Relaxed structures: amorphous Co72Fe15B8Ta5

A learned potential made each cell by melting and quenching, and DFT then relaxed it at 0 K.

A cell of the glass, with its volume free (B8Co71Fe15Ta5), relaxed in r2SCAN:
99
Lattice="10.2666 0 0 0 10.2666 0 0 0 10.2666" pbc="T T T"
Co 4.859 0.793 0.11
Co 1.104 3.886 0.121
Co 6.836 9.394 0.114
Co 9.895 5.575 0.255
Co 3.39 4.309 0.736
B 8.781 8.665 0.716
Co 0.288 9.641 0.657
Co 8.648 0.821 0.772
Fe 1.986 8.078 0.961
Co 4.466 8.924 0.995
Fe 3.721 6.549 1.369
Co 2.574 0.393 1.649
Co 7.494 7.322 1.573
Co 5.648 5.117 1.689
Fe 4.807 2.486 1.779
Co 6.505 0.61 1.891
Co 2.018 2.654 1.943
Co 7.27 3.159 1.878
B 5.597 7.192 1.876
Co 8.371 5.225 1.966
Fe 1.554 5.363 2.015
Co 9.871 7.256 2.106
Co 9.934 3.451 2.182
Co 0.126 1.157 2.271
B 4.552 0.258 2.539
Co 8.572 9.293 2.666
Co 0.859 9.247 2.899
Co 3.254 8.701 2.975
Fe 5.962 8.85 3.024
Co 3.689 4.399 3.091
Fe 8.23 1.473 3.304
B 1.641 1.057 3.6
Co 3.612 1.788 3.648
Co 4.537 6.747 3.602
Co 1.607 7.208 3.581
Co 5.92 1.005 4.131
Co 1.781 3.344 4.056
Ta 5.756 3.537 4.098
Co 8.243 3.838 4.09
Ta 10.185 5.308 4.056
Ta 7.171 6.421 4.114
Co 10.123 2.438 4.539
B 2.037 9.58 4.548
Fe 9.987 0.108 4.595
Co 9.534 7.941 4.681
Fe 4.221 9.747 4.683
Fe 2.543 5.405 4.797
Co 7.482 9.487 4.779
Co 2.195 1.146 5.508
Fe 3.125 7.741 5.518
Co 5.743 7.942 5.52
B 4.293 1.394 5.556
Co 4.82 5.62 5.592
Co 7.977 1.543 5.769
Co 3.544 3.356 5.798
Co 6.98 4.31 6
Co 8.885 5.833 6.028
B 7.862 7.751 6.009
Co 0.963 6.688 6.058
Co 0.959 9.086 6.205
Co 5.916 2.279 6.314
Co 9.158 3.509 6.446
Co 1.257 3.896 6.364
Co 5.724 10.144 6.443
Co 0.092 1.364 6.649
Co 8.807 9.755 6.714
Fe 3.18 9.766 6.961
Co 2.979 5.698 7.166
Co 5.023 4.177 7.483
Ta 6.67 6.176 7.456
Co 4.486 7.498 7.546
Co 9.441 7.609 7.473
Co 6.939 8.545 7.83
Ta 4.357 1.633 8.005
Co 1.915 1.669 7.987
Co 0.692 5.617 8.091
Co 2.061 7.874 8.098
Co 7.19 3.227 8.167
Co 6.788 0.593 8.349
Co 0.64 9.912 8.343
Co 0.211 3.284 8.363
Co 8.756 5.025 8.379
Fe 8.952 1.519 8.49
Co 2.751 3.87 8.549
Co 4.874 9.323 8.807
Co 8.787 9.476 9.102
Co 4.433 5.65 9.251
Fe 8.172 7.125 9.558
Co 0.211 7.674 9.643
Co 2.666 9.924 9.574
B 3.626 7.741 9.66
Fe 5.183 3.51 9.797
Co 2.158 6.07 9.783
Co 5.772 7.28 10.002
Co 0.647 1.514 10.129
Co 7.112 5.023 10.122
Co 6.887 1.989 10.168
Fe 2.946 2.103 10.171
Co 8.926 3.302 10.237

A cell of the glass, with its volume free (B8Co73Fe15Ta5), relaxed in r2SCAN:
101
Lattice="10.344 0 0 0 10.344 0 0 0 10.344" pbc="T T T"
Co 9.927 0.015 0.216
Co 8.021 3.257 0.224
B 3.135 9.371 0.263
B 9.721 8.338 0.431
Co 3.74 0.958 0.543
Co 4.594 4.943 0.567
Co 1.387 8.473 0.648
Ta 5.625 9.288 0.577
Co 10.137 4.551 0.669
Co 6.414 1.63 0.883
Co 3.621 7.283 0.87
B 8.7 1.545 1.07
Co 0.269 2.319 1.167
Co 2.428 3.056 1.446
Co 2.168 5.433 1.422
Co 5.913 6.694 1.363
Co 7.962 7.84 1.482
Co 7.813 10.19 1.481
Fe 1.543 0.41 1.575
Co 0.108 6.697 1.635
Fe 8.34 5.532 1.783
Fe 6.526 4.144 1.876
Fe 4.718 2.721 2.049
Co 3.392 9.404 2.249
Co 10.108 8.967 2.41
Co 8.886 3.22 2.453
Co 5.495 0.354 2.749
Co 2.121 7.563 2.746
Co 4.213 5.642 2.806
Co 9.534 0.867 2.995
Co 0.414 4.583 3.045
Co 3.224 1.206 3.139
Co 5.014 8.075 3.119
Co 7.166 1.933 3.38
Co 1.112 2.195 3.479
Co 9.151 6.959 3.522
Fe 3.045 3.644 3.629
Co 6.618 6.474 3.653
Ta 7.495 9.077 3.715
Co 1.574 10.016 3.95
Fe 5.636 4.132 4.055
Co 8.118 4.76 4.148
B 0.603 7.538 4.105
Co 2.156 5.762 4.226
Co 4.851 1.987 4.589
Co 9.772 9.283 4.743
Co 4.088 9.693 4.674
Co 9.533 3.019 4.77
Co 4.405 6.682 4.962
Fe 2.39 8.044 5.067
Co 6.322 0.328 5.188
Co 8.548 0.822 5.293
Co 0.005 5.642 5.263
Co 0.471 1.139 5.531
Co 1.468 3.673 5.465
Co 7.11 2.849 5.602
Co 8.249 6.934 5.567
Co 2.844 1.737 5.687
Co 6.107 8.082 5.746
Fe 3.919 4.47 5.77
Co 6.298 5.283 5.975
Co 0.327 8.01 6.256
Co 8.545 4.629 6.483
Fe 8.205 9.061 6.692
Co 4.675 0.234 6.757
Ta 2.257 6.257 6.924
Ta 2.012 9.799 6.941
Fe 5.071 2.622 6.993
B 4.838 6.333 7.041
Co 4.041 8.207 6.973
Co 9.105 2.392 7.099
Co 7.138 0.98 7.262
Co 0.421 4.272 7.442
Co 1.149 1.975 7.608
Co 2.822 3.718 7.614
Co 9.738 6.475 7.571
Co 9.754 0.164 7.802
Ta 7.192 6.659 7.874
Co 7.059 3.397 8.114
Fe 6.245 9.258 8.15
Co 3.265 1.466 8.312
Co 5.067 4.762 8.287
Co 0.121 8.425 8.716
Fe 8.988 4.572 8.902
Co 4.094 9.703 8.904
Fe 2.573 7.959 9.009
Co 5.521 1.391 9.087
Co 4.968 7.138 9.127
Co 9.902 2.28 9.332
Co 3.026 5.55 9.33
Co 1.691 0.043 9.399
Fe 7.9 0.923 9.42
Co 8.153 8.92 9.543
Co 1.436 3.818 9.563
Fe 0.821 6.227 9.59
Co 3.84 3.139 9.747
B 5.933 3.393 10.006
Co 6.811 5.276 9.976
Co 8.9 6.644 9.968
B 1.927 1.908 10.084
B 6.871 7.42 10.053

A cell of the glass, with its volume free (B8Co71Fe15Ta5), relaxed in r2SCAN:
99
Lattice="10.2927 0 0 0 10.2927 0 0 0 10.2927" pbc="T T T"
Co 2.226 4.728 0.088
Co 2.029 9.952 0.21
Fe 6.92 10.046 0.224
Co 9.432 10.129 0.201
Co 0.459 6.408 0.327
Co 6.583 5.891 0.542
B 9.769 1.728 0.777
Fe 2.642 7.365 0.808
Co 1.424 2.446 0.886
Co 7.7 2.028 1.04
Co 5.229 1.51 1.282
Co 4.407 9.499 1.324
Co 4.426 5.573 1.417
Co 0.113 8.558 1.449
Fe 8.31 4.329 1.533
B 8.359 8.833 1.522
Co 8.768 6.623 1.665
Co 3.488 3.338 1.76
Co 5.919 3.702 1.76
Co 6.597 8.002 1.76
Co 0.728 4.611 1.954
Co 3.013 0.937 2.135
Co 0.716 0.641 2.186
Co 8.729 0.372 2.389
Co 2.238 8.973 2.469
Co 4.385 7.546 2.604
Co 9.652 2.721 2.674
Co 6.359 10.291 2.694
Co 0.748 6.88 2.85
Co 2.735 5.523 2.97
Ta 6.604 5.709 3.181
Co 6.983 2.339 3.451
Co 8.543 7.953 3.502
Fe 4.575 1.777 3.654
Ta 2.012 2.867 3.718
Co 9.26 5.22 3.665
Co 4.127 9.647 3.778
Fe 0.117 9.249 3.854
Co 4.501 4.136 4.022
B 0.912 5.113 4.004
Co 6.293 8.281 4.104
Co 1.984 0.257 4.378
Co 2.536 7.673 4.378
Co 8.015 0.13 4.486
Co 10.107 1.263 4.491
Co 4.573 6.435 4.634
Co 0.123 3.471 5.12
Co 8.059 3.62 5.162
Fe 0.24 7.291 5.16
Co 5.829 0.102 5.259
B 4.554 8.362 5.346
Co 2.287 5.308 5.437
Ta 8.074 6.394 5.525
B 7.335 1.684 5.562
Co 5.565 2.598 5.687
Co 3.618 0.919 5.799
Co 6.169 5.023 5.883
B 4.192 4.925 6
Fe 8.257 8.919 6.104
Co 3.269 3.166 6.159
Co 2.755 8.941 6.213
Co 10.248 5.356 6.276
Co 1.345 1.744 6.445
Co 6.17 7.772 6.377
Co 9.001 1.241 6.591
Ta 0.428 9.653 6.583
B 1.397 3.851 6.77
Co 4.028 6.847 6.941
Co 1.58 7.121 7.188
Co 4.728 9.524 7.188
Co 7.211 2.926 7.362
Fe 6.725 0.635 7.492
Co 8.348 4.862 7.508
Fe 9.878 3.085 7.631
Co 5.117 4.088 7.747
Fe 9.305 7.296 7.739
Co 4.365 1.796 7.836
Fe 2.89 4.973 7.84
Co 2.576 0.251 8.074
Ta 6.486 6.213 8.319
Co 8.817 9.701 8.337
Co 6.679 8.759 8.373
Fe 0.559 5.206 8.521
Co 2.056 2.894 8.564
Co 3.222 8.301 8.876
Fe 0.547 1.055 8.998
Co 8.492 1.687 9.109
B 2.088 6.546 9.157
Fe 0.718 8.438 9.19
Co 6.011 1.975 9.449
Co 4.181 6.064 9.41
Co 4.777 10.175 9.39
Co 7.279 3.859 9.622
Co 8.773 5.698 9.661
Fe 4.487 3.761 9.94
Co 8.214 7.917 9.981
Co 3.354 1.624 10.113
Co 9.94 3.535 10.06
Co 5.36 7.89 10.127

A cell of the glass, with its volume free (B8Co73Fe15Ta5), relaxed in r2SCAN:
101
Lattice="10.3518 0 0 0 10.3518 0 0 0 10.3518" pbc="T T T"
Co 7.448 2.972 0.061
Co 5.118 3.75 0.083
Co 0.987 5.509 0.346
Fe 1.88 1.468 0.423
Co 5.247 5.926 0.635
Co 1.212 9.119 0.583
Co 9.997 2.438 0.682
Co 2.476 3.855 0.676
Co 2.933 6.725 0.721
Co 4.87 8.188 0.908
Co 6.836 9.405 1.026
Co 9.033 8.775 1.319
Co 4.252 10.336 1.316
Co 7.219 4.878 1.38
Co 9.061 6.19 1.41
B 0.386 0.387 1.528
Co 4.023 2.228 1.479
Co 6.338 1.037 2.045
Co 0.709 7.274 2.002
Co 8.781 0.661 2.094
Co 2.775 8.641 2.109
Co 4.032 4.641 2.231
Fe 6.896 7.253 2.206
Co 10.297 4.323 2.334
Co 2.333 0.596 2.541
Fe 5.92 3.26 2.542
Co 8.274 2.893 2.557
Co 1.956 5.41 2.751
Co 4.153 6.968 2.855
Co 0.262 1.902 2.962
Fe 2.373 2.997 2.987
Co 5.291 9.162 3.121
Co 0.443 9.529 3.23
Co 9.154 7.573 3.352
Co 7.569 9.512 3.429
Co 5.79 5.487 3.525
Co 8.241 5.375 3.582
Co 4.503 1.235 3.7
Co 1.965 7.468 4.036
Co 7.148 1.38 4.243
Ta 3.074 9.535 4.535
Fe 9.466 3.354 4.627
Co 4.261 3.453 4.551
Co 6.828 7.522 4.584
B 9.08 9.099 4.593
Co 6.868 3.643 4.651
Co 9.414 0.777 4.774
Fe 1.5 1.212 4.844
Ta 0.271 5.845 4.782
Co 3.212 5.54 4.887
Fe 1.625 3.738 5.139
Fe 4.578 7.508 5.11
Fe 5.648 9.973 5.345
B 3.785 1.046 5.735
Co 8.841 7.383 5.739
Fe 0.424 9.116 5.714
Co 5.651 5.467 5.807
Co 5.586 2.067 5.989
Co 8.029 5.186 6.004
Co 7.878 9.637 6.167
Fe 8.144 2.297 6.398
Fe 2.252 7.677 6.409
Co 0.331 2.172 6.623
B 6.402 3.865 6.706
Co 2.724 2.39 6.823
Co 2.343 10.318 6.834
Co 4.185 4.064 7.105
Co 1.942 5.095 7.095
Fe 0.24 6.82 7.149
Co 9.964 4.318 7.171
Co 3.963 6.361 7.206
Ta 6.54 7.555 7.214
Co 4.283 8.83 7.15
Co 9.559 0.304 7.425
B 9.221 8.34 7.438
B 6.174 9.839 7.365
Co 4.574 0.799 7.704
Co 7.152 1.032 8.107
Co 7.826 3.916 8.178
Co 8.453 6.278 8.178
Co 0.789 9.108 8.23
Co 5.765 2.865 8.352
Co 5.912 5.375 8.434
Co 1.333 1.168 8.549
B 0.437 5.522 8.706
Co 9.375 2.278 8.752
Fe 1.233 3.52 8.922
Co 2.064 7.084 8.858
Co 8.109 9.121 8.851
Co 3.45 2.406 9.221
Co 3.473 5.05 9.231
Co 4.541 7.346 9.154
Co 5.75 9.427 9.265
Ta 3.138 9.619 9.39
B 7.455 5.231 9.749
Ta 9.945 7.509 9.731
Co 10.017 0.169 9.937
Co 9.366 4.519 9.895
Fe 5.424 1.267 10.069
Co 7.091 7.237 10.089
Co 7.853 0.756 10.265
